Relaxed structures from a DFT study of interstitial Ir in GaN (P63mc)

They can include metastable forms and reference structures, such as a clean host or a free molecule. Learned potentials proposed many of the starting structures, and made any amorphous part.

A periodic cell (Ga150IrN150, charge +3), relaxed in HSE06:
301
Lattice="15.9242 0 0 -7.9621 13.7908 0 0 0 15.534" pbc="T T T"
Ga 9.554 1.831 0.005
Ga 12.739 1.831 0.005
Ga -1.593 4.592 0.005
Ga 7.961 4.592 0.005
Ga 11.146 4.573 0.032
Ga -3.18 7.352 0.036
Ga 0.004 7.358 0.005
Ga 6.364 7.358 0.005
Ga 9.548 7.352 0.036
Ga -4.778 10.12 0.036
Ga -1.572 10.126 0.032
Ga 1.598 10.117 0.005
Ga 4.77 10.117 0.005
Ga 7.94 10.126 0.032
Ga -6.375 12.875 0.005
Ga -3.181 12.875 0.005
Ga 0.006 12.875 0.005
Ga 3.184 12.872 0.001
Ga 6.362 12.876 0.005
N -0.002 1.838 1.945
N 3.184 1.84 1.942
N 6.371 1.838 1.945
N 1.592 4.597 1.942
N 4.776 4.597 1.942
N 3.184 7.357 1.945
N 9.554 1.839 1.953
N 12.738 1.839 1.953
N -1.595 4.601 1.952
N 7.963 4.601 1.952
N 11.146 4.597 1.969
N -3.186 7.355 1.974
N -0.005 7.355 1.952
N 6.373 7.355 1.952
N 9.554 7.355 1.974
N -4.778 10.113 1.974
N -1.593 10.114 1.969
N 1.592 10.114 1.953
N 4.777 10.114 1.953
N 7.961 10.114 1.969
N -6.368 12.868 1.952
N -3.188 12.868 1.952
N 0 12.871 1.953
N 3.184 12.872 1.951
N 6.368 12.871 1.953
Ga 1.592 0.924 2.578
Ga 4.776 0.924 2.578
Ga 7.962 0.919 2.586
Ga 11.146 0.917 2.589
Ga 14.33 0.919 2.586
Ga 0.004 3.676 2.578
Ga 3.184 3.678 2.579
Ga 6.365 3.676 2.578
Ga 9.552 3.672 2.593
Ga 12.74 3.672 2.593
Ga -1.588 6.433 2.599
Ga 1.596 6.433 2.578
Ga 4.773 6.433 2.578
Ga 7.956 6.433 2.599
Ga 11.146 6.431 2.607
Ga -3.182 9.196 2.607
Ga 0.005 9.196 2.593
Ga 3.184 9.195 2.586
Ga 6.363 9.196 2.593
Ga 9.55 9.196 2.607
Ga -4.778 11.959 2.599
Ga -1.589 11.957 2.593
Ga 1.594 11.953 2.589
Ga 4.774 11.953 2.589
Ga 7.957 11.957 2.593
N 1.591 0.924 4.528
N 4.777 0.924 4.528
N 7.963 0.919 4.538
N 11.146 0.919 4.541
N 14.33 0.919 4.538
N 0.003 3.675 4.528
N 3.184 3.678 4.53
N 6.365 3.675 4.528
N 9.558 3.676 4.545
N 12.734 3.676 4.545
N 1.595 6.434 4.528
N 4.773 6.434 4.528
N -0.001 9.199 4.545
N 3.184 9.196 4.538
N 6.37 9.199 4.545
N -1.589 11.949 4.545
N 7.958 11.949 4.545
N 1.593 11.953 4.541
N 4.776 11.953 4.541
N -1.591 6.434 4.554
N 7.959 6.434 4.554
N 11.146 6.437 4.566
N -3.187 9.193 4.566
N 9.555 9.193 4.566
N -4.778 11.955 4.554
Ga -0.002 1.838 5.162
Ga 3.184 1.842 5.161
Ga 6.37 1.838 5.162
Ga 9.555 1.834 5.173
Ga 12.737 1.834 5.173
Ga -1.589 4.581 5.156
Ga 1.594 4.596 5.161
Ga 4.774 4.596 5.161
Ga 7.957 4.581 5.156
Ga 11.146 4.591 5.18
Ga -3.179 7.352 5.176
Ga 0.016 7.36 5.156
Ga 3.184 7.357 5.162
Ga 6.352 7.36 5.156
Ga 9.547 7.352 5.176
Ga -4.778 10.121 5.176
Ga -1.588 10.117 5.18
Ga 1.596 10.117 5.173
Ga 4.772 10.117 5.173
Ga 7.956 10.117 5.18
Ga -6.382 12.884 5.156
Ga -3.173 12.884 5.156
Ga 0.005 12.873 5.173
Ga 3.184 12.872 5.173
Ga 6.364 12.873 5.173
N -0.005 1.837 7.116
N 3.184 1.84 7.118
N 6.373 1.837 7.116
N 9.556 1.839 7.13
N 12.736 1.839 7.13
N -1.589 4.573 7.109
N 1.592 4.597 7.118
N 4.776 4.597 7.118
N 7.957 4.573 7.109
N 0.022 7.364 7.109
N 3.184 7.36 7.116
N 6.346 7.364 7.109
N 1.59 10.115 7.13
N 4.778 10.115 7.13
N -6.389 12.887 7.109
N -3.167 12.887 7.109
N 0 12.87 7.13
N 3.184 12.872 7.128
N 6.368 12.87 7.13
N 11.146 4.607 7.155
N -3.172 7.347 7.164
N 9.54 7.347 7.164
N -4.778 10.13 7.164
N -1.602 10.108 7.155
N 7.97 10.108 7.155
Ga 1.587 0.936 7.746
Ga 4.781 0.936 7.746
Ga 0.011 3.666 7.746
Ga 3.184 3.678 7.75
Ga 6.357 3.666 7.746
Ga -1.535 6.402 7.675
Ga 1.608 6.432 7.746
Ga 4.76 6.432 7.746
Ga 7.903 6.402 7.675
Ga 11.146 6.439 7.742
Ga -3.188 9.193 7.742
Ga 9.557 9.193 7.742
Ga -4.778 12.02 7.675
Ga 7.962 0.919 7.756
Ga 11.146 0.916 7.759
Ga 14.331 0.919 7.756
Ga 9.55 3.67 7.758
Ga 12.743 3.67 7.758
Ga 0.008 9.195 7.758
Ga 3.184 9.195 7.756
Ga 6.36 9.195 7.758
Ga -1.588 11.96 7.758
Ga 1.595 11.954 7.759
Ga 4.773 11.954 7.759
Ga 7.956 11.96 7.758
N -1.418 6.335 9.641
N 7.786 6.335 9.641
N -4.778 12.154 9.641
N 7.961 0.92 9.713
N 11.146 0.92 9.715
N 14.331 0.92 9.713
N 1.584 0.951 9.703
N 4.784 0.951 9.703
N 0.022 3.656 9.703
N 3.184 3.678 9.705
N 6.346 3.656 9.703
N 9.555 3.689 9.721
N 12.737 3.689 9.721
N 1.622 6.427 9.703
N 4.746 6.427 9.703
N -0.011 9.19 9.721
N 3.184 9.194 9.713
N 6.38 9.19 9.721
N -1.602 11.945 9.721
N 7.97 11.945 9.721
N 1.591 11.952 9.715
N 4.777 11.952 9.715
N 11.146 6.48 9.778
N -3.224 9.172 9.778
N 9.592 9.172 9.778
Ga -2.898 7.189 10.211
Ga 9.266 7.189 10.212
Ga -4.778 10.446 10.212
Ga 3.184 1.852 10.345
Ga 1.603 4.591 10.345
Ga 4.766 4.591 10.345
Ga -0.004 1.837 10.351
Ga 6.372 1.837 10.351
Ga 9.557 1.828 10.351
Ga 12.736 1.828 10.351
Ga -1.553 4.518 10.351
Ga 7.921 4.518 10.351
Ga 11.146 4.564 10.391
Ga 0.088 7.36 10.351
Ga 3.184 7.359 10.351
Ga 6.28 7.36 10.351
Ga -1.565 10.13 10.391
Ga 1.6 10.122 10.351
Ga 4.768 10.122 10.351
Ga 7.933 10.13 10.391
Ga -6.419 12.946 10.351
Ga -3.137 12.946 10.351
Ga 0.011 12.875 10.351
Ga 3.184 12.872 10.352
Ga 6.358 12.875 10.351
Ir -4.778 8.275 11.06
N -0.003 1.838 12.303
N 3.184 1.837 12.298
N 6.371 1.838 12.303
N 9.554 1.835 12.302
N 12.739 1.835 12.302
N -1.6 4.599 12.297
N 1.59 4.598 12.298
N 4.779 4.598 12.298
N 7.968 4.599 12.297
N 11.146 4.573 12.327
N -3.24 7.387 12.273
N -0.005 7.36 12.297
N 3.184 7.358 12.303
N 6.373 7.36 12.297
N 9.608 7.387 12.273
N -4.778 10.05 12.273
N -1.572 10.126 12.327
N 1.595 10.115 12.302
N 4.773 10.115 12.302
N 7.94 10.126 12.327
N -6.373 12.865 12.297
N -3.183 12.865 12.297
N 0.002 12.874 12.302
N 3.184 12.872 12.303
N 6.366 12.874 12.302
Ga 1.592 0.933 12.948
Ga 4.776 0.933 12.948
Ga 7.964 0.918 12.946
Ga 11.146 0.914 12.946
Ga 14.329 0.918 12.946
Ga 0.011 3.671 12.948
Ga 3.184 3.678 12.939
Ga 6.358 3.671 12.948
Ga 1.603 6.429 12.948
Ga 4.765 6.429 12.948
Ga 3.184 9.197 12.946
Ga 1.597 11.955 12.946
Ga 4.772 11.955 12.946
Ga 9.543 3.652 12.96
Ga 12.749 3.652 12.96
Ga 11.146 6.337 13.041
Ga -1.546 6.409 12.951
Ga 7.914 6.409 12.951
Ga -3.1 9.243 13.041
Ga 0.027 9.198 12.96
Ga 6.341 9.198 12.96
Ga 9.468 9.243 13.041
Ga -4.778 12.006 12.951
Ga -1.576 11.975 12.96
Ga 7.944 11.975 12.96
N 1.593 0.916 14.892
N 4.776 0.916 14.892
N 7.962 0.919 14.893
N 11.146 0.92 14.895
N 14.33 0.919 14.893
N -0.003 3.68 14.892
N 3.184 3.678 14.886
N 6.372 3.68 14.892
N 9.554 3.677 14.902
N 12.739 3.677 14.902
N -1.605 6.443 14.88
N 1.588 6.437 14.892
N 4.78 6.437 14.892
N 7.974 6.443 14.88
N 11.146 6.431 14.94
N -3.181 9.197 14.94
N 0 9.194 14.902
N 3.184 9.195 14.893
N 6.369 9.194 14.902
N 9.549 9.197 14.94
N -4.778 11.938 14.88
N -1.593 11.952 14.902
N 1.591 11.952 14.895
N 4.777 11.952 14.895
N 7.961 11.952 14.902
Ga -0.003 1.838 15.532
Ga 3.184 1.842 15.53
Ga 6.371 1.838 15.532
Ga 1.594 4.596 15.53
Ga 4.774 4.596 15.53
Ga 3.184 7.358 15.532

A periodic cell (Ga150IrN150, charge +1), relaxed in HSE06:
301
Lattice="15.9242 0 0 -7.9621 13.7908 0 0 0 15.534" pbc="T T T"
Ga -1.593 4.597 -0.001
Ga -3.183 7.351 0
Ga -0.002 7.351 0
Ga -3.183 12.87 0.001
Ga -0.002 12.87 0.001
N 6.369 7.231 1.81
N 3.183 1.83 1.95
N 6.369 1.83 1.949
N 9.556 1.83 1.95
N 4.77 4.573 1.942
N 7.969 4.573 1.942
N -1.593 10.115 1.95
N 4.744 10.106 1.866
N 7.995 10.106 1.865
N -6.366 12.87 1.943
N 3.18 12.87 1.943
N 6.369 12.896 1.918
N 0.002 1.843 1.953
N 12.737 1.843 1.953
N -1.593 4.597 1.952
N 1.593 4.596 1.951
N 11.146 4.596 1.951
N -3.185 7.352 1.953
N 0 7.352 1.953
N 3.188 7.354 1.951
N 9.55 7.354 1.951
N -4.773 10.11 1.953
N 1.588 10.11 1.953
N -3.185 12.868 1.956
N 0 12.868 1.956
Ga 6.37 9.092 2.246
Ga 4.787 11.956 2.526
Ga 7.952 11.956 2.526
Ga 1.59 0.918 2.579
Ga 4.776 0.916 2.584
Ga 7.962 0.916 2.584
Ga 11.149 0.918 2.579
Ga 14.332 0.931 2.581
Ga 0 3.682 2.584
Ga 3.18 3.667 2.581
Ga 6.369 3.668 2.578
Ga 9.559 3.667 2.581
Ga 12.739 3.682 2.584
Ga -1.593 6.433 2.587
Ga 1.593 6.434 2.584
Ga 4.776 6.411 2.564
Ga 7.963 6.411 2.564
Ga 11.146 6.434 2.584
Ga -3.179 9.19 2.578
Ga -0.006 9.19 2.578
Ga 3.185 9.195 2.573
Ga 9.554 9.195 2.573
Ga -4.778 11.949 2.581
Ga 1.592 11.949 2.581
Ga -1.593 11.95 2.586
N 6.371 8.737 4.158
Ir 6.369 10.51 4.383
N 1.593 0.937 4.538
N 4.776 0.919 4.539
N 7.963 0.919 4.539
N 11.146 0.937 4.538
N 14.332 0.986 4.541
N 0.001 3.694 4.538
N 3.172 3.665 4.536
N 6.369 3.668 4.536
N 9.567 3.664 4.536
N 12.738 3.694 4.538
N -1.593 6.433 4.54
N 1.584 6.435 4.54
N 4.741 6.384 4.529
N 7.999 6.383 4.529
N 11.155 6.435 4.54
N -3.151 9.183 4.533
N -0.035 9.184 4.533
N 3.078 9.184 4.546
N 9.661 9.183 4.546
N -4.78 11.954 4.546
N -1.593 11.953 4.543
N 1.595 11.954 4.546
N 4.792 12.058 4.517
N 7.947 12.058 4.518
Ga 3.19 1.842 5.177
Ga 6.369 1.834 5.174
Ga 9.549 1.842 5.177
Ga 0.011 1.873 5.181
Ga 12.728 1.873 5.181
Ga -1.593 4.602 5.177
Ga 1.592 4.599 5.174
Ga 4.761 4.559 5.173
Ga 7.978 4.559 5.173
Ga 11.147 4.599 5.174
Ga 6.37 7.178 5.196
Ga -3.178 7.349 5.177
Ga -0.008 7.349 5.177
Ga 3.171 7.333 5.184
Ga 9.568 7.332 5.184
Ga -4.683 10.115 5.186
Ga -1.593 10.117 5.181
Ga 1.498 10.115 5.186
Ga -6.335 12.925 5.192
Ga -3.178 12.88 5.179
Ga -0.008 12.88 5.179
Ga 3.15 12.924 5.192
Ga 6.369 13.019 5.271
Ga 4.367 10.205 5.44
Ga 8.372 10.205 5.44
N 0.003 1.847 7.135
N 3.188 1.843 7.13
N 6.369 1.839 7.127
N 9.551 1.843 7.13
N 12.736 1.847 7.135
N -1.593 4.599 7.131
N 1.593 4.598 7.127
N 4.777 4.6 7.127
N 7.962 4.599 7.127
N 11.145 4.598 7.127
N -3.183 7.358 7.131
N -0.002 7.358 7.131
N 3.179 7.359 7.139
N 6.37 7.364 7.124
N 9.56 7.359 7.139
N -4.761 10.116 7.141
N -1.593 10.119 7.132
N 1.576 10.116 7.141
N -6.366 12.882 7.139
N -3.184 12.875 7.131
N -0.001 12.875 7.131
N 3.181 12.882 7.139
N 6.369 12.898 7.187
N 4.699 10.132 7.286
N 8.04 10.132 7.286
Ga 1.598 0.938 7.777
Ga 4.779 0.923 7.769
Ga 7.96 0.923 7.769
Ga 11.141 0.938 7.777
Ga 14.332 0.961 7.802
Ga 0.001 3.687 7.771
Ga 3.185 3.681 7.768
Ga 6.369 3.677 7.763
Ga 9.554 3.68 7.768
Ga 12.738 3.687 7.771
Ga -1.593 6.435 7.77
Ga 1.583 6.429 7.769
Ga 4.77 6.435 7.773
Ga 7.969 6.435 7.773
Ga 11.156 6.429 7.769
Ga -3.169 9.191 7.779
Ga -0.016 9.191 7.779
Ga 6.369 9.208 7.754
Ga -4.768 11.957 7.779
Ga -1.593 11.956 7.772
Ga 1.583 11.957 7.779
Ga 4.766 11.999 7.835
Ga 7.973 11.999 7.835
Ga 3.115 9.164 7.857
Ga 9.624 9.163 7.857
N 1.594 0.925 9.724
N 4.777 0.921 9.719
N 7.962 0.921 9.719
N 11.145 0.925 9.724
N 14.332 0.936 9.74
N 0 3.682 9.721
N 3.183 3.679 9.717
N 6.369 3.676 9.712
N 9.556 3.679 9.717
N 12.739 3.682 9.721
N -1.593 6.436 9.721
N 1.586 6.433 9.718
N 4.775 6.437 9.719
N 7.964 6.437 9.719
N 11.153 6.433 9.718
N -3.18 9.193 9.726
N -0.005 9.193 9.726
N 6.369 9.2 9.711
N -4.775 11.954 9.726
N -1.593 11.953 9.722
N 1.59 11.954 9.726
N 3.162 9.186 9.775
N 9.577 9.186 9.775
N 4.775 11.97 9.762
N 7.964 11.97 9.762
Ga 4.778 4.592 10.348
Ga 7.961 4.592 10.348
Ga 6.369 7.357 10.35
Ga 0.005 1.849 10.367
Ga 3.189 1.843 10.359
Ga 6.369 1.839 10.356
Ga 9.55 1.843 10.359
Ga 12.734 1.849 10.367
Ga -1.593 4.599 10.36
Ga 1.591 4.596 10.358
Ga 11.148 4.596 10.358
Ga 3.175 7.339 10.369
Ga 9.564 7.339 10.369
Ga -3.183 7.354 10.362
Ga -0.003 7.354 10.362
Ga -4.757 10.121 10.379
Ga -1.593 10.116 10.365
Ga 1.572 10.121 10.379
Ga 4.774 10.114 10.359
Ga 7.965 10.114 10.359
Ga -6.357 12.883 10.374
Ga -3.181 12.876 10.361
Ga -0.004 12.876 10.361
Ga 3.171 12.883 10.374
Ga 6.369 12.892 10.383
N 0.003 1.843 12.313
N 3.186 1.838 12.308
N 6.369 1.836 12.306
N 9.553 1.838 12.308
N 12.736 1.843 12.313
N -1.593 4.597 12.31
N 1.592 4.596 12.309
N 4.776 4.585 12.295
N 7.962 4.585 12.295
N 11.147 4.596 12.309
N 3.176 7.346 12.306
N 6.369 7.348 12.3
N 9.563 7.346 12.306
N -3.184 7.354 12.312
N -0.001 7.354 12.312
N -4.766 10.118 12.319
N -1.593 10.114 12.314
N 1.581 10.118 12.319
N 4.774 10.113 12.309
N 7.965 10.113 12.309
N -6.36 12.876 12.316
N -3.183 12.872 12.31
N -0.003 12.872 12.31
N 3.175 12.876 12.316
N 6.369 12.882 12.321
Ga 1.595 0.924 12.949
Ga 4.778 0.919 12.945
Ga 7.961 0.919 12.945
Ga 11.144 0.924 12.949
Ga 14.332 0.932 12.947
Ga 0 3.68 12.948
Ga 3.184 3.675 12.942
Ga 6.369 3.673 12.938
Ga 9.555 3.675 12.942
Ga 12.739 3.68 12.948
Ga -1.593 6.434 12.948
Ga 1.587 6.431 12.95
Ga 4.766 6.422 12.918
Ga 7.973 6.422 12.918
Ga 11.152 6.431 12.95
Ga 3.173 9.187 12.926
Ga 6.369 9.189 12.927
Ga 9.566 9.187 12.926
Ga -1.593 11.953 12.948
Ga 4.772 11.959 12.931
Ga 7.966 11.959 12.931
Ga -3.18 9.191 12.953
Ga -0.005 9.191 12.952
Ga -4.771 11.955 12.952
Ga 1.585 11.955 12.952
N 1.591 0.921 14.898
N 4.777 0.916 14.897
N 7.962 0.916 14.897
N 11.148 0.921 14.898
N 14.332 0.931 14.893
N -0.001 3.679 14.899
N 3.18 3.67 14.893
N 6.369 3.672 14.89
N 9.559 3.669 14.893
N 12.74 3.679 14.899
N -1.593 6.434 14.899
N 1.588 6.432 14.9
N 4.752 6.411 14.858
N 7.987 6.411 14.858
N 11.151 6.432 14.9
N -3.181 9.19 14.902
N -0.004 9.19 14.902
N 3.165 9.181 14.871
N 6.369 9.178 14.883
N 9.574 9.181 14.871
N -4.774 11.949 14.901
N 1.589 11.949 14.901
N -1.593 11.952 14.9
N 4.773 11.962 14.877
N 7.965 11.962 14.877
Ga 6.369 7.291 15.426
Ga 0.001 1.842 15.532
Ga 3.185 1.835 15.531
Ga 6.369 1.835 15.53
Ga 9.554 1.835 15.531
Ga 12.738 1.842 15.532
Ga 1.592 4.594 15.532
Ga 4.773 4.583 15.523
Ga 7.966 4.583 15.523
Ga 11.147 4.594 15.532
Ga 3.183 7.349 15.522
Ga 9.556 7.349 15.522
Ga -4.773 10.109 15.529
Ga -1.593 10.114 15.532
Ga 1.587 10.109 15.529
Ga 4.75 10.117 15.459
Ga 7.989 10.117 15.459
Ga -6.364 12.874 15.522
Ga 3.179 12.874 15.522
Ga 6.369 12.882 15.501

A periodic cell (Ga150IrN150, net moment 1 μB), relaxed in HSE06:
301
Lattice="15.9242 0 0 -7.9621 13.7908 0 0 0 15.534" pbc="T T T"
Ga 12.741 1.848 0
Ga -0.02 1.892 0.002
Ga 6.446 1.897 -0.001
Ga 9.579 1.853 0
Ga -1.598 4.609 0.002
Ga 4.813 4.639 0.003
Ga 7.989 4.618 0
Ga 11.153 4.599 -0.001
Ga -3.167 7.324 0.002
Ga 6.362 7.336 0.002
Ga 3.18 7.355 -0.001
Ga 9.563 7.352 -0.001
Ga -4.727 10.03 0.006
Ga 7.9 10.015 0.015
Ga 1.588 10.111 -0.001
Ga 4.754 10.102 0.001
Ga 0.056 12.885 0.005
Ga 3.158 12.877 0.003
Ga 6.236 12.871 0.017
Ga 3.257 2.004 0.074
Ga -2.969 12.886 0.104
Ga -6.84 12.622 0.317
N -0.009 1.836 1.958
N 9.561 1.846 1.955
N 12.739 1.84 1.955
N 3.192 1.864 2
N 6.385 1.852 1.954
N -1.595 4.598 1.957
N 1.591 4.597 1.952
N 4.785 4.602 1.959
N 7.972 4.604 1.955
N 11.15 4.599 1.953
N 6.366 7.344 1.956
N -3.184 7.351 1.958
N -0.003 7.354 1.951
N 3.182 7.352 1.954
N 9.556 7.358 1.954
N -4.784 10.111 1.956
N -1.593 10.114 1.953
N 1.587 10.114 1.955
N 4.765 10.108 1.958
N 7.938 10.094 1.973
N -3.15 12.87 2.019
N 0.007 12.878 1.961
N 3.17 12.876 1.957
N 6.334 12.863 1.974
N -6.489 12.815 2.152
Ga 1.584 0.93 2.601
Ga 4.793 0.936 2.604
Ga 7.972 0.926 2.594
Ga 11.146 0.923 2.594
Ga 14.323 0.918 2.601
Ga -0.002 3.681 2.591
Ga 3.186 3.706 2.617
Ga 6.379 3.689 2.594
Ga 9.56 3.682 2.592
Ga 12.739 3.679 2.591
Ga -1.592 6.435 2.593
Ga 1.587 6.436 2.588
Ga 4.773 6.436 2.597
Ga 7.964 6.438 2.594
Ga 11.148 6.436 2.59
Ga -3.182 9.191 2.592
Ga -0.002 9.189 2.588
Ga 3.173 9.188 2.593
Ga 6.343 9.17 2.603
Ga 9.548 9.191 2.6
Ga -4.778 11.949 2.59
Ga -1.562 11.937 2.627
Ga 1.589 11.95 2.598
Ga 4.74 11.943 2.606
Ga 7.846 11.89 2.726
N 7.966 0.921 4.544
N 11.146 0.918 4.546
N -0.003 3.677 4.542
N 6.372 3.683 4.544
N 9.556 3.68 4.543
N 12.738 3.678 4.543
N -1.593 6.435 4.544
N 1.588 6.436 4.54
N 4.772 6.436 4.547
N 7.96 6.438 4.545
N 11.145 6.435 4.542
N -3.187 9.193 4.542
N -0.002 9.191 4.54
N 3.177 9.191 4.545
N 9.546 9.194 4.549
N 1.589 11.949 4.548
N -4.78 11.951 4.543
N 1.589 0.922 4.55
N 4.782 0.926 4.551
N 14.326 0.915 4.551
N 3.184 3.688 4.558
N 6.355 9.184 4.552
N -1.583 11.946 4.565
N 4.759 11.946 4.554
N 7.918 11.929 4.632
Ga -0.006 1.84 5.181
Ga 3.184 1.844 5.177
Ga 6.376 1.845 5.179
Ga 9.556 1.842 5.181
Ga 12.735 1.842 5.182
Ga -1.595 4.597 5.178
Ga 1.586 4.602 5.182
Ga 4.781 4.6 5.184
Ga 7.965 4.599 5.181
Ga 11.147 4.598 5.181
Ga 6.364 7.347 5.187
Ga -3.186 7.353 5.177
Ga -0.002 7.354 5.18
Ga 3.179 7.353 5.182
Ga 9.554 7.351 5.18
Ga -4.78 10.112 5.178
Ga -1.592 10.105 5.183
Ga 1.587 10.11 5.183
Ga 4.765 10.108 5.19
Ga 7.947 10.082 5.212
Ga -6.38 12.867 5.174
Ga -3.184 12.872 5.174
Ga 0.005 12.875 5.187
Ga 3.173 12.872 5.188
Ga 6.333 12.876 5.214
N -0.008 1.84 7.129
N 3.184 1.843 7.123
N 6.378 1.845 7.125
N 9.557 1.842 7.131
N 12.735 1.841 7.131
N -1.595 4.597 7.128
N 1.588 4.601 7.128
N 4.78 4.6 7.13
N 7.965 4.599 7.13
N 11.147 4.597 7.131
N -3.186 7.351 7.126
N -0.001 7.355 7.131
N 3.181 7.354 7.133
N 6.367 7.352 7.136
N 9.554 7.35 7.129
N -4.78 10.108 7.127
N -1.591 10.108 7.128
N 1.589 10.112 7.134
N 4.771 10.111 7.14
N 7.953 10.098 7.147
N -6.377 12.868 7.125
N -3.183 12.871 7.122
N 0.004 12.875 7.132
N 3.179 12.872 7.137
N 6.35 12.874 7.149
Ga 4.782 0.924 7.745
Ga 1.59 0.922 7.751
Ga 7.965 0.922 7.766
Ga 11.145 0.921 7.771
Ga 14.324 0.922 7.77
Ga -0.002 3.681 7.763
Ga 3.184 3.684 7.756
Ga 6.372 3.681 7.765
Ga 9.556 3.679 7.768
Ga 12.738 3.679 7.768
Ga -1.594 6.435 7.766
Ga 1.589 6.436 7.77
Ga 4.774 6.435 7.771
Ga 7.962 6.435 7.77
Ga 11.147 6.435 7.767
Ga -3.183 9.19 7.758
Ga -0.002 9.192 7.771
Ga 3.178 9.191 7.772
Ga 6.36 9.187 7.781
Ga 9.551 9.186 7.765
Ga -1.589 11.949 7.753
Ga 4.765 11.949 7.781
Ga 7.949 11.946 7.754
Ga -4.779 11.951 7.751
Ga 1.589 11.951 7.772
N 1.592 0.927 9.696
N 4.79 0.93 9.686
N 7.97 0.921 9.714
N 11.148 0.921 9.721
N 14.324 0.916 9.715
N 0 3.684 9.709
N 3.186 3.692 9.701
N 6.374 3.685 9.713
N 9.557 3.68 9.719
N 12.74 3.677 9.719
N -1.592 6.435 9.716
N 1.59 6.436 9.721
N 4.775 6.438 9.72
N 7.962 6.437 9.72
N 11.147 6.436 9.718
N -3.177 9.187 9.703
N -0.001 9.193 9.722
N 3.18 9.192 9.723
N 6.361 9.19 9.728
N 9.543 9.186 9.708
N -4.774 11.948 9.698
N -1.579 11.946 9.697
N 4.769 11.948 9.729
N 7.941 11.941 9.696
N 1.592 11.951 9.721
Ga -0.008 1.843 10.331
Ga 3.197 1.849 10.313
Ga 6.379 1.846 10.341
Ga -4.778 10.096 10.315
Ga -6.387 12.866 10.302
Ga -3.168 12.881 10.305
Ga 9.557 1.842 10.355
Ga 12.739 1.84 10.358
Ga -1.591 4.597 10.354
Ga 1.593 4.596 10.353
Ga 4.779 4.599 10.351
Ga 7.966 4.599 10.354
Ga 11.15 4.598 10.355
Ga -3.183 7.354 10.353
Ga -0.002 7.354 10.356
Ga 3.182 7.354 10.357
Ga 6.369 7.352 10.357
Ga 9.555 7.354 10.357
Ga -1.595 10.115 10.352
Ga 1.589 10.113 10.357
Ga 4.77 10.11 10.361
Ga 7.958 10.112 10.353
Ga 0 12.873 10.352
Ga 3.18 12.874 10.357
Ga 6.365 12.869 10.354
N 3.216 1.871 12.245
N -4.78 10.069 12.247
N -6.409 12.853 12.229
N -3.142 12.889 12.235
N -0.022 1.848 12.269
N 9.564 1.845 12.307
N 12.741 1.84 12.311
N 6.395 1.855 12.287
N -1.59 4.598 12.304
N 1.594 4.596 12.308
N 4.787 4.605 12.302
N 7.972 4.604 12.306
N 11.153 4.599 12.307
N -3.18 7.35 12.302
N 0 7.356 12.308
N 3.183 7.354 12.309
N 6.371 7.352 12.307
N 9.556 7.354 12.31
N -1.595 10.117 12.308
N 1.589 10.114 12.309
N 4.77 10.11 12.313
N 7.954 10.107 12.31
N 0.007 12.877 12.303
N 3.179 12.876 12.307
N 6.357 12.868 12.31
Ga -4.743 11.926 12.806
Ga 4.793 0.934 12.902
Ga 7.971 0.925 12.937
Ga 11.15 0.922 12.943
Ga 14.337 0.918 12.937
Ga 1.607 0.953 12.856
Ga 0.002 3.673 12.942
Ga 3.194 3.682 12.936
Ga 6.379 3.686 12.937
Ga 9.561 3.682 12.94
Ga 12.745 3.679 12.941
Ga -1.591 6.433 12.941
Ga 1.591 6.434 12.942
Ga 4.778 6.438 12.94
Ga 7.965 6.439 12.942
Ga 11.152 6.438 12.94
Ga -3.187 9.191 12.941
Ga -0.004 9.195 12.942
Ga 3.177 9.191 12.946
Ga 6.361 9.187 12.939
Ga 9.555 9.197 12.933
Ga 4.764 11.95 12.939
Ga -1.592 11.961 12.936
Ga 1.591 11.953 12.94
Ga 7.956 11.951 12.935
N -4.392 11.678 14.712
N 1.598 1.302 14.772
Ir -5.107 13.496 14.792
N 8.003 0.93 14.896
N 11.158 0.922 14.899
N 14.332 0.911 14.903
N 4.892 1.016 14.861
N -0.021 3.721 14.896
N 6.402 3.723 14.894
N 9.567 3.686 14.896
N 12.741 3.68 14.897
N 3.226 3.773 14.893
N -1.583 6.429 14.894
N 1.59 6.446 14.895
N 7.97 6.449 14.898
N 11.151 6.433 14.897
N 4.777 6.454 14.893
N -3.143 9.126 14.895
N 0.006 9.189 14.896
N 3.172 9.188 14.899
N 6.325 9.152 14.894
N 9.548 9.199 14.901
N 7.72 11.828 14.897
N -1.492 11.946 14.896
N 1.604 11.945 14.893
N 4.707 11.936 14.893
Ga 1.589 4.613 15.526
Ga 0 7.355 15.529
Ga -1.584 10.102 15.527
